Relaxed surfaces of LaSb3Na6 (R-3m)

Miller indices refer to the conventional cell with roughly a = 5.0 Å, c = 37.2 Å. A slab's termination, or an adsorbate's site, needn't be the most stable one. Unless it was free, the lattice is the bulk crystal's, which may come from another functional.

A (0001) slab (2 La, 12 Na and 6 Sb atoms), relaxed in r2SCAN with the first 8 atoms held:
20
Lattice="5.1059 0 0 0 8.8436 0 0 0 27.7041" pbc="T T F"
Na 0 2.948 12.126
Na 2.553 7.37 12.126
Na 2.553 1.474 13.365
Na 0 5.896 13.365
Sb 0 0 14.263
Sb 2.553 4.422 14.263
La 0 2.948 16.005
La 2.553 7.37 16.005
Na 0 0.02 8.322
Na 0 3.237 8.801
Na 2.553 7.009 8.934
Sb 2.553 1.365 9.772
Sb 0 5.971 10.153
Na 2.553 4.344 10.823
Na 0 0.034 11.152
Sb 0 5.844 17.596
Sb 2.553 1.558 17.954
Na 2.553 4.629 18.421
Na 0 8.63 18.673
Na 0 2.935 19.503

A (10-14) slab (3 La, 18 Na and 9 Sb atoms), relaxed in r2SCAN with the first 10 atoms held:
30
Lattice="5.1059 0 0 0 13.4276 0 0 0 28.1246" pbc="T T F"
Na 0 13.03 12.359
Na 0 5.879 12.573
Na 2.553 1.241 13.198
Sb 2.553 7.332 13.503
Sb 0 2.831 14.062
La 0 9.545 14.062
Sb 2.553 11.757 14.622
Na 2.553 4.42 14.926
Na 0 13.211 15.552
Na 0 6.059 15.766
Na 0 2.166 8.189
Na 2.553 4.3 8.479
Na 0 12.435 9.071
Sb 0 5.541 9.551
Sb 2.553 1.024 9.799
La 2.553 7.776 10.374
Sb 0 9.836 10.766
Na 0 2.561 11.003
Na 2.553 11.436 11.279
Na 2.553 4.206 11.642
Na 2.553 1.456 16.483
Na 2.553 7.654 16.845
Na 0 3.101 17.121
Sb 0 9.254 17.359
La 2.553 11.313 17.75
Sb 2.553 4.637 18.325
Sb 0 0.121 18.573
Na 0 6.654 19.054
Na 2.553 1.362 19.646
Na 0 3.496 19.936

A (0001) slab (1 La, 6 Na and 3 Sb atoms), relaxed in r2SCAN with the first 3 atoms held:
10
Lattice="5.1059 0 0 -2.5529 4.4218 0 0 0 26.6" pbc="T T F"
Na 0 2.948 12.261
Sb 2.553 1.474 13.159
La 0 0 14.901
Na 0 0 7.617
Sb 0 2.948 9.026
Na 2.553 1.474 9.422
Na 0 0 10.707
Na 2.553 1.474 16.836
Sb 0 2.948 17.028
Na 0 0 18.555

A (10-17) slab (8 La, 48 Na and 24 Sb atoms), relaxed in r2SCAN with the first 30 atoms held:
80
Lattice="10.2117 0 0 -2.5529 15.8743 0 0 0 29.0818" pbc="T T F"
Na 0 11.129 12.46
Na 5.106 11.129 12.46
Na 2.553 12.926 12.863
Na 7.659 12.926 12.863
Na 0 14.826 13.177
Na 5.106 14.826 13.177
Sb 0 0.592 13.714
Sb 5.106 0.592 13.714
La 2.553 2.874 13.702
La 7.659 2.874 13.702
Sb 0 5.156 13.69
Sb 5.106 5.156 13.69
Na 2.553 6.796 14.226
Na 7.659 6.796 14.226
Na 0 8.696 14.541
Na 5.106 8.696 14.541
Na 2.553 10.493 14.943
Na 7.659 10.493 14.943
Sb 0 12.248 15.382
Sb 5.106 12.248 15.382
Na 2.553 14.003 15.821
Na 7.659 14.003 15.821
Na 0 15.8 16.223
Na 5.106 15.8 16.223
Na 0 1.826 16.538
Na 5.106 1.826 16.538
Sb 2.553 3.466 17.074
Sb 7.659 3.466 17.074
La 0 5.748 17.062
La 5.106 5.748 17.062
Na 2.429 7.374 7.23
Na 7.304 4.692 7.9
Na 2.983 4.291 8.139
Na -0.08 3.044 8.264
Sb -0.032 6.193 8.585
Sb 5.007 6.533 8.611
Na 7.667 7.957 8.656
Na 4.789 9.527 9.64
Na 0.278 9.464 9.664
Na 7.658 11.998 9.805
Na 2.531 12.12 9.818
Sb 2.499 2.15 10.335
Sb 7.709 2.31 10.331
Sb -0.009 13.686 10.388
Sb 5.094 13.688 10.382
Na 2.515 6.43 10.517
La 10.192 0.041 10.604
La 5.116 0.122 10.55
Na 5.005 3.952 10.731
Na 7.678 5.627 10.929
Na 0.142 3.961 10.982
Na 5.181 7.461 11.64
Na -0.099 7.438 11.651
Sb 7.669 9.376 11.779
Sb 2.537 9.376 11.955
Sb 2.563 8.054 16.939
Sb 7.65 8.062 16.924
Na 0.001 9.691 17.45
Na 5.105 9.72 17.55
Na 2.499 11.546 17.992
Na 7.709 11.552 17.992
Na 5.103 13.285 18.227
Na -0.002 13.403 18.587
Sb 2.63 15.203 18.872
Sb 7.575 15.198 18.877
Na 7.66 1.038 19.077
Na 0.067 2.941 19.365
Na 5.036 2.926 19.353
Na 2.547 0.658 19.499
Na 2.561 4.893 19.964
Na 7.653 4.853 19.985
La 2.536 8.468 20.124
La 7.676 8.461 20.117
Sb -0.004 6.323 20.258
Sb 5.112 6.36 20.251
Sb 0.001 10.654 20.286
Sb 5.107 10.9 20.398
Na 5.109 14.254 20.884
Na 2.342 12.436 21.078
Na 7.871 12.433 21.081
